Relaxed structures: I4/mmm VNi3(101) on Ibam Ba2ZnAs2(110)

7 cells of VNi3(101) on 2 of Ba2ZnAs2(110), with [1-3-1] along [001]; the film is strained by +2.7% and −0.4% in the plane and −0.9% along its normal. The learned potential PET-MAD placed the film on the substrate, for up to three pairs of terminations. DFT then relaxed up to 6 Å on each side of the interface, with the rest of the substrate held and the rest of the film rigid, and the same atoms of each slab alone.

The interface (32 As, 32 Ba, 84 Ni, 28 V and 16 Zn atoms), relaxed in r2SCAN+rVV10:
192
Lattice="6.543 0 0 0 15.0958 0 0 0 50.4" pbc="T T F"
Ba 6.538 1.226 7.174
Ba 3.267 8.774 7.174
As 3.27 1.229 7.843
As 6.541 8.777 7.843
Ba 3.269 4.401 8.714
Ba 6.541 11.948 8.714
As 6.539 3.68 9.148
As 3.268 11.228 9.148
Zn 1.689 1.819 9.764
Zn 4.849 1.82 9.768
Zn 1.578 9.368 9.768
Zn 4.96 9.367 9.764
As 3.271 7.455 10.229
As 6.542 15.003 10.229
Ba 6.54 6.683 10.6
Ba 3.269 14.231 10.6
As 3.269 2.52 11.616
As 6.541 10.068 11.616
Ba 0 2.568 12.415
Ba 3.272 10.116 12.415
Ba 3.272 5.565 13.102
Ba 0 13.113 13.102
As 0 5.617 13.929
As 3.272 13.165 13.929
Ba 3.272 1.344 14.806
Ba 0 8.892 14.806
As 0 0.643 15.247
As 3.272 8.191 15.247
Zn 1.636 6.272 15.821
Zn 4.907 6.272 15.821
Zn 1.636 13.82 15.821
Zn 4.907 13.82 15.821
As 3.272 4.354 16.395
As 0 11.902 16.395
Ba 0 3.653 16.836
Ba 3.272 11.201 16.836
As 0 6.928 17.713
As 3.272 14.476 17.713
Ba 3.272 6.98 18.539
Ba 0 14.528 18.539
Ba 3.272 2.429 19.227
Ba 0 9.977 19.227
As 0 2.481 20.053
As 3.272 10.029 20.053
Ba 0 5.755 20.93
Ba 3.272 13.303 20.93
As 3.272 5.054 21.371
As 0 12.602 21.371
Zn 1.636 3.136 21.945
Zn 4.907 3.136 21.945
Zn 1.636 10.684 21.945
Zn 4.907 10.684 21.945
As 3.272 1.218 22.519
As 0 8.766 22.519
Ba 0 0.517 22.96
Ba 3.272 8.065 22.96
As 0 3.791 23.837
As 3.272 11.339 23.837
Ba 3.272 3.844 24.664
Ba 0 11.392 24.664
Ba 0 6.84 25.351
Ba 3.272 14.388 25.351
As 6.482 14.343 26.235
As 3.433 6.941 26.27
Ba 6.518 2.646 27.102
Ba 3.417 10.266 27.208
As 3.222 1.852 27.297
As 0.204 9.505 27.375
Zn 1.723 7.55 27.987
Zn 1.607 15.001 28.072
Zn 4.811 15.031 28.119
Zn 5.188 7.669 28.224
As 0.143 5.694 28.928
Ba 3.396 5.016 28.993
As 3.199 13.211 29.229
Ba 6.5 12.542 29.337
As 6.486 0.838 29.74
As 3.749 8.585 30.132
Ba 3.156 1.466 30.521
Ba 0.609 8.765 30.661
V 3.393 11.149 31.034
V 6.511 4.955 31.459
V 2.711 13.357 31.807
V 4.319 6.84 31.988
V 6.312 0.384 32.095
Ni 2.135 5.53 32.068
V 5.47 11.388 32.16
V 3.858 4.197 32.312
Ni 4.004 9.308 32.543
Ni 1.302 11.384 32.497
Ni 5.866 2.841 32.593
Ni 4.879 13.617 32.607
Ni 0.117 6.958 32.756
Ni 1.996 0.478 32.852
Ni 0.703 13.629 33.238
Ni 1.732 3.069 33.267
Ni 4.416 0.908 33.396
Ni 2.498 7.438 33.398
Ni 6.333 9.492 33.454
Ni 3.49 11.642 33.46
Ni 5.422 5.117 33.596
Ni 0.227 1.192 34.229
Ni 1.204 5.394 34.225
Ni 4.873 7.597 34.184
Ni 2.121 9.741 34.179
Ni 3.072 13.994 34.207
Ni 4.006 3.203 34.302
Ni 5.895 11.909 34.298
V 3.47 5.696 34.894
V 4.482 9.936 34.921
V 5.393 14.316 34.931
V 2.587 1.37 34.982
V 6.434 3.455 34.974
V 0.728 7.825 34.998
V 1.676 12.103 34.977
Ni 2.163 3.74 35.746
Ni 3.082 8.05 35.746
Ni 1.201 14.518 35.692
Ni 4.969 1.559 35.78
Ni 5.889 5.929 35.779
Ni 0.292 10.211 35.77
Ni 4.035 12.37 35.767
Ni 0.779 1.805 36.544
Ni 4.517 3.987 36.505
Ni 1.693 6.113 36.512
Ni 5.429 8.289 36.516
Ni 2.639 10.429 36.497
Ni 6.378 12.606 36.543
Ni 3.561 14.741 36.511
Ni 3.114 2.047 37.288
Ni 0.31 4.203 37.288
Ni 4.049 6.36 37.288
Ni 1.245 8.516 37.288
Ni 4.983 10.673 37.288
Ni 2.179 12.829 37.288
Ni 5.918 14.986 37.288
V 1.72 0.119 38.065
V 5.459 2.276 38.065
V 2.655 4.433 38.065
V 6.394 6.589 38.065
V 3.59 8.746 38.065
V 0.785 10.902 38.065
V 4.524 13.059 38.065
Ni 4.078 0.367 38.815
Ni 1.274 2.524 38.815
Ni 5.013 4.68 38.815
Ni 2.208 6.837 38.815
Ni 5.947 8.993 38.815
Ni 3.143 11.15 38.815
Ni 0.339 13.306 38.815
Ni 6.429 0.604 39.587
Ni 3.625 2.761 39.587
Ni 0.821 4.918 39.587
Ni 4.56 7.074 39.587
Ni 1.756 9.231 39.587
Ni 5.495 11.387 39.587
Ni 2.691 13.544 39.587
Ni 2.231 0.83 40.325
Ni 5.97 2.987 40.325
Ni 3.165 5.143 40.325
Ni 0.361 7.3 40.325
Ni 4.1 9.457 40.325
Ni 1.296 11.613 40.325
Ni 5.035 13.77 40.325
V 4.575 1.069 41.17
V 1.771 3.226 41.17
V 5.51 5.383 41.17
V 2.706 7.539 41.17
V 6.445 9.696 41.17
V 3.64 11.852 41.17
V 0.836 14.009 41.17
Ni 0.408 1.332 41.874
Ni 4.147 3.489 41.874
Ni 1.343 5.645 41.874
Ni 5.082 7.802 41.874
Ni 2.277 9.959 41.874
Ni 6.016 12.115 41.874
Ni 3.212 14.272 41.874
Ni 2.741 1.557 42.643
Ni 6.479 3.714 42.643
Ni 3.675 5.87 42.643
Ni 0.871 8.027 42.643
Ni 4.61 10.183 42.643
Ni 1.806 12.34 42.643
Ni 5.545 14.496 42.643
Ni 5.082 1.77 43.248
Ni 2.278 3.926 43.248
Ni 6.016 6.083 43.248
Ni 3.212 8.239 43.248
Ni 0.408 10.396 43.248
Ni 4.147 12.553 43.248
Ni 1.343 14.709 43.248

The strained slab of I4/mmm VNi3(101) alone (84 Ni and 28 V atoms), relaxed in r2SCAN+rVV10:
112
Lattice="6.543 0 0 0 15.0958 0 0 0 25.6" pbc="T T F"
V 6.353 0.473 7.208
V 3.548 2.63 7.208
V 0.744 4.786 7.208
V 4.483 6.942 7.208
V 1.679 9.1 7.208
V 5.418 11.256 7.208
V 2.613 13.411 7.208
Ni 2.106 0.607 7.769
Ni 5.845 2.764 7.769
Ni 3.041 4.921 7.769
Ni 0.237 7.077 7.769
Ni 3.976 9.234 7.769
Ni 1.172 11.39 7.77
Ni 4.91 13.547 7.769
Ni 4.448 0.831 8.503
Ni 1.644 2.987 8.503
Ni 5.383 5.144 8.504
Ni 2.578 7.3 8.503
Ni 6.318 9.457 8.504
Ni 3.513 11.613 8.504
Ni 0.709 13.77 8.504
Ni 0.273 1.094 9.339
Ni 4.012 3.25 9.339
Ni 1.208 5.407 9.339
Ni 4.947 7.563 9.338
Ni 2.143 9.72 9.339
Ni 5.881 11.876 9.339
Ni 3.077 14.033 9.338
V 2.628 1.337 10.12
V 6.367 3.493 10.12
V 3.563 5.65 10.12
V 0.759 7.806 10.12
V 4.498 9.963 10.12
V 1.694 12.12 10.12
V 5.432 14.276 10.12
Ni 4.981 1.58 10.877
Ni 2.177 3.737 10.877
Ni 5.915 5.893 10.877
Ni 3.111 8.05 10.877
Ni 0.307 10.207 10.877
Ni 4.046 12.363 10.877
Ni 1.242 14.52 10.877
Ni 0.791 1.815 11.639
Ni 4.529 3.971 11.639
Ni 1.725 6.128 11.639
Ni 5.464 8.285 11.639
Ni 2.66 10.441 11.639
Ni 6.399 12.598 11.639
Ni 3.595 14.754 11.639
Ni 3.137 2.048 12.418
Ni 0.333 4.205 12.418
Ni 4.072 6.361 12.418
Ni 1.268 8.518 12.418
Ni 5.006 10.674 12.418
Ni 2.202 12.831 12.418
Ni 5.941 14.987 12.418
V 1.743 0.121 13.195
V 5.482 2.277 13.195
V 2.678 4.434 13.195
V 6.417 6.59 13.195
V 3.612 8.747 13.195
V 0.808 10.904 13.195
V 4.547 13.06 13.195
Ni 4.101 0.368 13.944
Ni 1.297 2.525 13.944
Ni 5.035 4.682 13.944
Ni 2.231 6.838 13.944
Ni 5.97 8.995 13.944
Ni 3.166 11.151 13.944
Ni 0.362 13.308 13.944
Ni 6.452 0.606 14.716
Ni 3.648 2.762 14.716
Ni 0.844 4.919 14.716
Ni 4.583 7.075 14.716
Ni 1.779 9.232 14.716
Ni 5.518 11.389 14.716
Ni 2.713 13.545 14.716
Ni 2.254 0.832 15.454
Ni 5.992 2.988 15.454
Ni 3.188 5.145 15.454
Ni 0.384 7.301 15.454
Ni 4.123 9.458 15.454
Ni 1.319 11.614 15.454
Ni 5.058 13.771 15.454
V 4.598 1.071 16.3
V 1.794 3.227 16.3
V 5.533 5.384 16.3
V 2.729 7.54 16.3
V 6.468 9.697 16.3
V 3.663 11.854 16.3
V 0.859 14.01 16.3
Ni 0.431 1.334 17.004
Ni 4.17 3.49 17.004
Ni 1.366 5.647 17.004
Ni 5.104 7.803 17.004
Ni 2.3 9.96 17.004
Ni 6.039 12.116 17.004
Ni 3.235 14.273 17.004
Ni 2.764 1.558 17.772
Ni 6.502 3.715 17.772
Ni 3.698 5.872 17.772
Ni 0.894 8.028 17.772
Ni 4.633 10.185 17.772
Ni 1.829 12.341 17.772
Ni 5.568 14.498 17.772
Ni 5.105 1.771 18.378
Ni 2.301 3.928 18.378
Ni 6.039 6.084 18.378
Ni 3.235 8.241 18.378
Ni 0.431 10.397 18.378
Ni 4.17 12.554 18.378
Ni 1.366 14.71 18.378

The interface (32 As, 32 Ba, 84 Ni, 28 V and 16 Zn atoms), relaxed in r2SCAN+rVV10:
192
Lattice="6.543 0 0 0 15.0958 0 0 0 50.4" pbc="T T F"
Ba 6.538 1.226 7.143
Ba 3.267 8.774 7.143
As 3.27 1.229 7.812
As 6.541 8.777 7.812
Ba 3.269 4.401 8.682
Ba 6.541 11.948 8.682
As 6.539 3.68 9.117
As 3.268 11.228 9.117
Zn 1.689 1.819 9.733
Zn 4.849 1.82 9.737
Zn 1.578 9.368 9.737
Zn 4.96 9.367 9.733
As 3.271 7.455 10.198
As 6.542 15.003 10.198
Ba 6.54 6.683 10.568
Ba 3.269 14.231 10.568
As 3.269 2.52 11.585
As 6.541 10.068 11.585
Ba 0 2.568 12.384
Ba 3.272 10.116 12.384
Ba 3.272 5.565 13.071
Ba 0 13.113 13.071
As 0 5.617 13.898
As 3.272 13.165 13.898
Ba 3.272 1.344 14.775
Ba 0 8.892 14.775
As 0 0.643 15.216
As 3.272 8.191 15.216
Zn 1.636 6.272 15.79
Zn 4.907 6.272 15.79
Zn 1.636 13.82 15.79
Zn 4.907 13.82 15.79
As 3.272 4.354 16.364
As 0 11.902 16.364
Ba 0 3.653 16.805
Ba 3.272 11.201 16.805
As 0 6.928 17.681
As 3.272 14.476 17.681
Ba 3.272 6.98 18.508
Ba 0 14.528 18.508
Ba 3.272 2.429 19.196
Ba 0 9.977 19.196
As 0 2.481 20.022
As 3.272 10.029 20.022
Ba 0 5.755 20.899
Ba 3.272 13.303 20.899
As 3.272 5.054 21.34
As 0 12.602 21.34
Zn 1.636 3.136 21.914
Zn 4.907 3.136 21.914
Zn 1.636 10.684 21.914
Zn 4.907 10.684 21.914
As 3.272 1.218 22.488
As 0 8.766 22.488
Ba 0 0.517 22.929
Ba 3.272 8.065 22.929
As 0 3.791 23.806
As 3.272 11.339 23.806
Ba 3.272 3.844 24.632
Ba 0 11.392 24.632
Ba 0 6.84 25.32
Ba 3.272 14.388 25.32
As 3.377 6.647 26.335
As 0.045 14.405 26.35
Ba 6.464 2.524 27.116
As 3.211 1.862 27.212
As 0.37 9.684 27.225
Ba 3.554 10.046 27.401
Zn 1.561 7.494 27.897
Zn 4.823 14.747 28.014
Zn 1.823 15.018 28.234
Zn 5.115 6.517 28.29
As 3.374 13.192 29.264
Ba 2.3 4.689 29.393
Ba 0.179 12.53 29.457
As 3.175 7.659 30.004
Ba 6.462 8.7 30.125
Ba 3.875 1.581 30.204
As 0.518 0.84 30.278
As 5.771 4.926 30.333
Ni 2.622 13.169 31.686
Ni 5.423 0.094 31.916
Ni 1.397 2.374 31.902
Ni 0.425 6.5 31.881
Ni 3.341 8.97 31.876
Ni 4.205 4.537 31.956
Ni 6.101 11.006 32.043
V 2.823 6.603 32.43
V 0.01 4.268 32.611
V 1.931 10.868 32.617
V 4.754 12.934 32.589
V 1.125 15.092 32.587
V 3.728 2.255 32.841
V 5.563 8.659 32.827
Ni 0.586 12.816 33.237
Ni 2.322 4.153 33.311
Ni 1.394 8.405 33.293
Ni 3.405 14.937 33.32
Ni 6.083 1.939 33.42
Ni 5.135 6.264 33.419
Ni 4.224 10.603 33.397
Ni 3.717 8.164 34.142
Ni 2.886 12.558 34.071
Ni 1.881 1.704 34.177
Ni 4.722 3.901 34.205
Ni 0.966 6.049 34.151
Ni 0.094 10.332 34.206
Ni 5.714 14.662 34.183
Ni 0.524 3.661 34.935
Ni 3.291 5.809 34.894
Ni 2.388 10.125 34.909
Ni 5.242 12.304 34.88
Ni 1.51 14.429 34.921
Ni 4.264 1.479 34.972
Ni 6.128 7.966 34.959
V 0.074 1.257 35.74
V 2.863 3.428 35.705
V 5.677 5.58 35.719
V 1.926 7.717 35.712
V 4.744 9.89 35.71
V 1.03 12.058 35.691
V 3.843 14.193 35.701
Ni 3.366 11.815 36.436
Ni 2.426 1.015 36.485
Ni 5.229 3.175 36.489
Ni 1.486 5.338 36.464
Ni 4.278 7.492 36.466
Ni 0.56 9.652 36.488
Ni 6.179 13.958 36.473
Ni 4.776 0.787 37.244
Ni 1.037 2.944 37.244
Ni 3.841 5.1 37.244
Ni 0.102 7.257 37.244
Ni 2.906 9.413 37.244
Ni 5.71 11.57 37.244
Ni 1.972 13.726 37.244
Ni 0.576 0.564 38.017
Ni 3.381 2.72 38.017
Ni 6.185 4.877 38.017
Ni 2.446 7.033 38.017
Ni 5.25 9.19 38.017
Ni 1.511 11.346 38.017
Ni 4.315 13.503 38.017
V 2.933 0.314 38.776
V 5.737 2.471 38.776
V 1.998 4.627 38.776
V 4.802 6.784 38.776
V 1.063 8.941 38.776
V 3.868 11.097 38.776
V 0.129 13.254 38.776
Ni 5.293 0.065 39.561
Ni 1.555 2.221 39.561
Ni 4.359 4.378 39.561
Ni 0.62 6.534 39.561
Ni 3.424 8.691 39.561
Ni 6.228 10.847 39.561
Ni 2.489 13.004 39.561
Ni 3.898 2 40.294
Ni 0.159 4.156 40.294
Ni 2.963 6.313 40.294
Ni 5.768 8.469 40.294
Ni 2.029 10.626 40.294
Ni 4.833 12.782 40.294
Ni 1.094 14.939 40.294
Ni 6.24 1.772 41.045
Ni 2.501 3.928 41.045
Ni 5.305 6.085 41.045
Ni 1.566 8.241 41.045
Ni 4.37 10.398 41.045
Ni 0.631 12.554 41.045
Ni 3.436 14.711 41.045
V 2.064 1.512 41.921
V 4.868 3.669 41.921
V 1.129 5.825 41.921
V 3.933 7.982 41.921
V 0.194 10.139 41.921
V 2.998 12.295 41.921
V 5.803 14.452 41.921
Ni 4.392 1.294 42.539
Ni 0.653 3.451 42.539
Ni 3.457 5.607 42.539
Ni 6.261 7.764 42.539
Ni 2.523 9.92 42.539
Ni 5.327 12.077 42.539
Ni 1.588 14.233 42.539
Ni 0.206 1.084 43.296
Ni 3.01 3.241 43.296
Ni 5.815 5.397 43.296
Ni 2.076 7.554 43.296
Ni 4.88 9.711 43.296
Ni 1.141 11.867 43.296
Ni 3.945 14.024 43.296

The strained slab of I4/mmm VNi3(101) alone (84 Ni and 28 V atoms), relaxed in r2SCAN+rVV10:
112
Lattice="6.543 0 0 0 15.0958 0 0 0 25.6" pbc="T T F"
Ni 5.197 0.219 7.114
Ni 1.457 2.376 7.114
Ni 4.262 4.532 7.114
Ni 0.523 6.689 7.114
Ni 3.326 8.847 7.114
Ni 6.131 11.002 7.114
Ni 2.393 13.158 7.114
V 0.971 0.023 7.858
V 3.775 2.179 7.858
V 0.036 4.336 7.858
V 2.84 6.492 7.858
V 5.644 8.649 7.858
V 1.905 10.806 7.858
V 4.709 12.962 7.858
Ni 6.101 1.977 8.513
Ni 2.362 4.134 8.513
Ni 5.166 6.29 8.513
Ni 1.427 8.446 8.513
Ni 4.231 10.604 8.512
Ni 0.493 12.76 8.512
Ni 3.297 14.916 8.512
Ni 1.917 1.721 9.34
Ni 4.721 3.878 9.34
Ni 0.982 6.035 9.34
Ni 3.786 8.191 9.34
Ni 0.047 10.348 9.34
Ni 2.851 12.504 9.341
Ni 5.655 14.661 9.34
Ni 4.266 1.497 10.101
Ni 0.527 3.653 10.1
Ni 3.331 5.81 10.101
Ni 6.135 7.966 10.1
Ni 2.396 10.123 10.101
Ni 5.2 12.279 10.101
Ni 1.462 14.436 10.101
V 0.071 1.26 10.89
V 2.875 3.416 10.89
V 5.679 5.573 10.89
V 1.94 7.729 10.89
V 4.744 9.886 10.89
V 1.005 12.043 10.89
V 3.809 14.199 10.89
Ni 2.423 1.02 11.65
Ni 5.227 3.176 11.651
Ni 1.488 5.332 11.651
Ni 4.292 7.489 11.65
Ni 0.553 9.646 11.65
Ni 3.358 11.802 11.651
Ni 6.162 13.959 11.651
Ni 4.774 0.783 12.419
Ni 1.035 2.94 12.419
Ni 3.839 5.096 12.419
Ni 0.101 7.253 12.419
Ni 2.905 9.409 12.419
Ni 5.709 11.566 12.419
Ni 1.97 13.723 12.419
Ni 0.575 0.56 13.192
Ni 3.379 2.716 13.192
Ni 6.183 4.873 13.192
Ni 2.444 7.029 13.192
Ni 5.248 9.186 13.192
Ni 1.509 11.342 13.192
Ni 4.314 13.499 13.192
V 2.931 0.311 13.951
V 5.735 2.467 13.951
V 1.996 4.624 13.951
V 4.801 6.78 13.951
V 1.062 8.937 13.951
V 3.866 11.093 13.951
V 0.127 13.25 13.951
Ni 5.292 0.061 14.736
Ni 1.553 2.217 14.736
Ni 4.357 4.374 14.736
Ni 0.618 6.53 14.736
Ni 3.422 8.687 14.736
Ni 6.226 10.844 14.736
Ni 2.488 13 14.736
Ni 3.896 1.996 15.47
Ni 0.158 4.152 15.47
Ni 2.962 6.309 15.47
Ni 5.766 8.466 15.47
Ni 2.027 10.622 15.47
Ni 4.831 12.779 15.47
Ni 1.092 14.935 15.47
Ni 6.238 1.768 16.22
Ni 2.499 3.925 16.22
Ni 5.303 6.081 16.22
Ni 1.564 8.238 16.22
Ni 4.369 10.394 16.22
Ni 0.63 12.551 16.22
Ni 3.434 14.707 16.22
V 2.062 1.509 17.096
V 4.866 3.665 17.096
V 1.127 5.822 17.096
V 3.932 7.978 17.096
V 0.193 10.135 17.096
V 2.997 12.291 17.096
V 5.801 14.448 17.096
Ni 4.39 1.29 17.714
Ni 0.651 3.447 17.714
Ni 3.456 5.604 17.714
Ni 6.26 7.76 17.714
Ni 2.521 9.917 17.714
Ni 5.325 12.073 17.714
Ni 1.586 14.23 17.714
Ni 0.205 1.081 18.471
Ni 3.009 3.237 18.471
Ni 5.813 5.394 18.471
Ni 2.074 7.55 18.471
Ni 4.878 9.707 18.471
Ni 1.139 11.863 18.471
Ni 3.944 14.02 18.471

The interface (32 As, 32 Ba, 84 Ni, 28 V and 16 Zn atoms), relaxed in r2SCAN+rVV10:
192
Lattice="6.543 0 0 0 15.0958 0 0 0 50.4" pbc="T T F"
Ba 6.538 1.226 7.14
Ba 3.267 8.774 7.14
As 3.27 1.229 7.809
As 6.541 8.777 7.809
Ba 3.269 4.401 8.68
Ba 6.541 11.948 8.68
As 6.539 3.68 9.114
As 3.268 11.228 9.114
Zn 1.689 1.819 9.73
Zn 4.849 1.82 9.734
Zn 1.578 9.368 9.734
Zn 4.96 9.367 9.73
As 3.271 7.455 10.195
As 6.542 15.003 10.195
Ba 6.54 6.683 10.566
Ba 3.269 14.231 10.566
As 3.269 2.52 11.582
As 6.541 10.068 11.582
Ba 0 2.568 12.381
Ba 3.272 10.116 12.381
Ba 3.272 5.565 13.069
Ba 0 13.113 13.069
As 0 5.617 13.895
As 3.272 13.165 13.895
Ba 3.272 1.344 14.772
Ba 0 8.892 14.772
As 0 0.643 15.213
As 3.272 8.191 15.213
Zn 1.636 6.272 15.787
Zn 4.907 6.272 15.787
Zn 1.636 13.82 15.787
Zn 4.907 13.82 15.787
As 3.272 4.354 16.361
As 0 11.902 16.361
Ba 0 3.653 16.802
Ba 3.272 11.201 16.802
As 0 6.928 17.679
As 3.272 14.476 17.679
Ba 3.272 6.98 18.505
Ba 0 14.528 18.505
Ba 3.272 2.429 19.193
Ba 0 9.977 19.193
As 0 2.481 20.019
As 3.272 10.029 20.019
Ba 0 5.755 20.896
Ba 3.272 13.303 20.896
As 3.272 5.054 21.337
As 0 12.602 21.337
Zn 1.636 3.136 21.911
Zn 4.907 3.136 21.911
Zn 1.636 10.684 21.911
Zn 4.907 10.684 21.911
As 3.272 1.218 22.485
As 0 8.766 22.485
Ba 0 0.517 22.926
Ba 3.272 8.065 22.926
As 0 3.791 23.803
As 3.272 11.339 23.803
Ba 3.272 3.844 24.63
Ba 0 11.392 24.63
Ba 0 6.84 25.317
Ba 3.272 14.388 25.317
As 0.015 14.384 26.191
As 3.11 6.709 26.339
Ba 3.513 9.921 26.826
Ba 6.259 2.668 27.112
As 0.336 9.419 27.131
As 2.942 1.89 27.344
Zn 4.773 5.835 27.679
Zn 5.478 12.889 27.683
Zn 1.314 0.138 28.127
Zn 1.42 7.438 28.289
As 6.439 5.42 29.22
As 4.364 11.791 29.407
Ba 2.984 4.413 29.81
Ba 1.214 11.47 29.792
Ba 5.248 8.567 29.903
Ba 3.957 15.082 29.875
As 0.72 14.969 30.533
As 2.145 8.07 30.666
Ni 6.382 4.991 31.69
Ni 4.626 11.571 31.762
Ni 5.614 0.776 31.927
Ni 1.874 13.508 31.942
Ni 2.817 2.722 31.991
Ni 3.687 6.963 31.951
Ni 0.785 9.327 31.972
Ni 3.228 9.497 32.521
Ni 1.447 0.868 32.564
Ni 5.103 3.033 32.664
Ni 2.244 5.095 32.688
Ni 5.997 7.305 32.688
Ni 0.426 11.61 32.725
Ni 4.181 13.831 32.721
V 0.844 3.242 33.22
V 6.511 14 33.23
V 4.656 5.296 33.293
V 1.809 7.525 33.277
V 5.48 9.761 33.31
V 2.812 11.807 33.289
V 3.731 1.064 33.367
Ni 0.415 5.603 34.122
Ni 6.083 1.3 34.182
Ni 3.245 3.48 34.212
Ni 4.159 7.796 34.151
Ni 1.379 9.924 34.18
Ni 5.115 12.102 34.157
Ni 2.313 14.263 34.183
Ni 1.843 1.527 34.887
Ni 5.585 3.665 34.941
Ni 2.776 5.859 34.916
Ni 6.511 8.01 34.924
Ni 3.69 10.127 34.896
Ni 0.923 12.32 34.938
Ni 4.67 14.468 34.954
Ni 4.193 1.751 35.689
Ni 1.374 3.914 35.658
Ni 5.124 6.069 35.659
Ni 2.313 8.217 35.67
Ni 6.05 10.384 35.668
Ni 3.264 12.534 35.67
Ni 0.46 14.69 35.667
V 0.016 1.999 36.447
V 3.737 4.166 36.441
V 0.932 6.307 36.416
V 4.679 8.466 36.432
V 1.867 10.636 36.445
V 5.62 12.778 36.441
V 2.811 14.943 36.434
Ni 5.159 0.083 37.227
Ni 2.354 2.24 37.227
Ni 6.093 4.396 37.227
Ni 3.289 6.553 37.227
Ni 0.485 8.709 37.227
Ni 4.224 10.866 37.227
Ni 1.42 13.022 37.227
Ni 0.959 0.304 38.001
Ni 4.697 2.461 38.001
Ni 1.893 4.617 38.001
Ni 5.632 6.774 38.001
Ni 2.828 8.931 38.001
Ni 0.024 11.087 38.001
Ni 3.763 13.244 38.001
Ni 3.312 0.547 38.758
Ni 0.507 2.703 38.758
Ni 4.246 4.86 38.758
Ni 1.442 7.016 38.758
Ni 5.181 9.173 38.758
Ni 2.377 11.33 38.758
Ni 6.116 13.486 38.758
V 5.671 0.794 39.513
V 2.867 2.951 39.513
V 0.062 5.107 39.513
V 3.801 7.264 39.513
V 0.997 9.421 39.513
V 4.736 11.577 39.513
V 1.932 13.734 39.513
Ni 1.474 1.03 40.305
Ni 5.213 3.186 40.305
Ni 2.409 5.343 40.305
Ni 6.148 7.499 40.305
Ni 3.344 9.656 40.305
Ni 0.54 11.812 40.305
Ni 4.278 13.969 40.305
Ni 3.815 1.239 41.068
Ni 1.011 3.395 41.068
Ni 4.75 5.552 41.068
Ni 1.946 7.708 41.068
Ni 5.685 9.865 41.068
Ni 2.881 12.021 41.068
Ni 0.076 14.178 41.068
Ni 6.172 1.499 41.879
Ni 3.368 3.655 41.879
Ni 0.564 5.812 41.879
Ni 4.303 7.969 41.879
Ni 1.498 10.125 41.879
Ni 5.237 12.282 41.879
Ni 2.433 14.438 41.879
V 1.97 1.714 42.556
V 5.709 3.87 42.556
V 2.905 6.027 42.556
V 0.101 8.183 42.556
V 3.84 10.34 42.556
V 1.035 12.496 42.556
V 4.774 14.653 42.556
Ni 4.27 1.897 43.287
Ni 1.466 4.054 43.287
Ni 5.205 6.211 43.287
Ni 2.401 8.367 43.287
Ni 6.139 10.524 43.287
Ni 3.335 12.68 43.287
Ni 0.531 14.837 43.287

The strained slab of I4/mmm VNi3(101) alone (84 Ni and 28 V atoms), relaxed in r2SCAN+rVV10:
112
Lattice="6.543 0 0 0 15.0958 0 0 0 25.6" pbc="T T F"
Ni 5.569 0.64 7.093
Ni 2.764 2.797 7.093
Ni 6.503 4.953 7.093
Ni 3.699 7.109 7.093
Ni 0.894 9.267 7.093
Ni 4.634 11.422 7.093
Ni 1.83 13.58 7.093
Ni 1.393 0.87 7.851
Ni 5.131 3.026 7.852
Ni 2.327 5.183 7.851
Ni 6.066 7.34 7.852
Ni 3.261 9.496 7.852
Ni 0.458 11.653 7.851
Ni 4.197 13.809 7.852
V 3.714 1.074 8.475
V 0.91 3.23 8.475
V 4.649 5.387 8.475
V 1.845 7.543 8.475
V 5.583 9.7 8.475
V 2.779 11.857 8.475
V 6.518 14.013 8.476
Ni 6.072 1.325 9.356
Ni 3.267 3.482 9.356
Ni 0.463 5.638 9.356
Ni 4.202 7.795 9.355
Ni 1.398 9.952 9.356
Ni 5.137 12.108 9.355
Ni 2.333 14.265 9.356
Ni 1.865 1.54 10.116
Ni 5.604 3.696 10.116
Ni 2.799 5.853 10.116
Ni 6.538 8.009 10.116
Ni 3.734 10.166 10.116
Ni 0.93 12.322 10.116
Ni 4.669 14.479 10.116
Ni 4.21 1.764 10.855
Ni 1.406 3.921 10.856
Ni 5.144 6.077 10.856
Ni 2.34 8.234 10.856
Ni 6.079 10.39 10.856
Ni 3.275 12.547 10.856
Ni 0.471 14.704 10.856
V 0.026 2.013 11.621
V 3.765 4.169 11.621
V 0.961 6.326 11.621
V 4.7 8.483 11.621
V 1.896 10.639 11.621
V 5.635 12.796 11.621
V 2.83 14.952 11.621
Ni 5.185 0.103 12.412
Ni 2.381 2.26 12.412
Ni 6.119 4.416 12.412
Ni 3.315 6.573 12.412
Ni 0.511 8.729 12.412
Ni 4.25 10.886 12.412
Ni 1.446 13.042 12.412
Ni 0.985 0.324 13.185
Ni 4.723 2.481 13.185
Ni 1.919 4.638 13.185
Ni 5.658 6.794 13.185
Ni 2.854 8.951 13.185
Ni 0.05 11.107 13.185
Ni 3.789 13.264 13.185
Ni 3.338 0.567 13.943
Ni 0.533 2.723 13.943
Ni 4.272 4.88 13.943
Ni 1.468 7.036 13.943
Ni 5.207 9.193 13.943
Ni 2.403 11.35 13.943
Ni 6.142 13.506 13.943
V 5.697 0.814 14.697
V 2.893 2.971 14.697
V 0.089 5.128 14.697
V 3.827 7.284 14.697
V 1.023 9.441 14.697
V 4.762 11.597 14.697
V 1.958 13.754 14.697
Ni 1.5 1.05 15.49
Ni 5.239 3.206 15.49
Ni 2.435 5.363 15.49
Ni 6.174 7.519 15.49
Ni 3.37 9.676 15.49
Ni 0.566 11.832 15.49
Ni 4.304 13.989 15.49
Ni 3.841 1.259 16.252
Ni 1.037 3.415 16.252
Ni 4.776 5.572 16.252
Ni 1.972 7.728 16.252
Ni 5.711 9.885 16.252
Ni 2.907 12.041 16.252
Ni 0.103 14.198 16.252
Ni 6.198 1.519 17.064
Ni 3.394 3.675 17.064
Ni 0.59 5.832 17.064
Ni 4.329 7.989 17.064
Ni 1.525 10.145 17.064
Ni 5.263 12.302 17.064
Ni 2.459 14.458 17.064
V 1.996 1.734 17.741
V 5.735 3.89 17.741
V 2.931 6.047 17.741
V 0.127 8.203 17.741
V 3.866 10.36 17.741
V 1.062 12.516 17.741
V 4.8 14.673 17.741
Ni 4.296 1.917 18.472
Ni 1.492 4.074 18.472
Ni 5.231 6.231 18.472
Ni 2.427 8.387 18.472
Ni 6.166 10.544 18.472
Ni 3.361 12.7 18.472
Ni 0.557 14.857 18.472
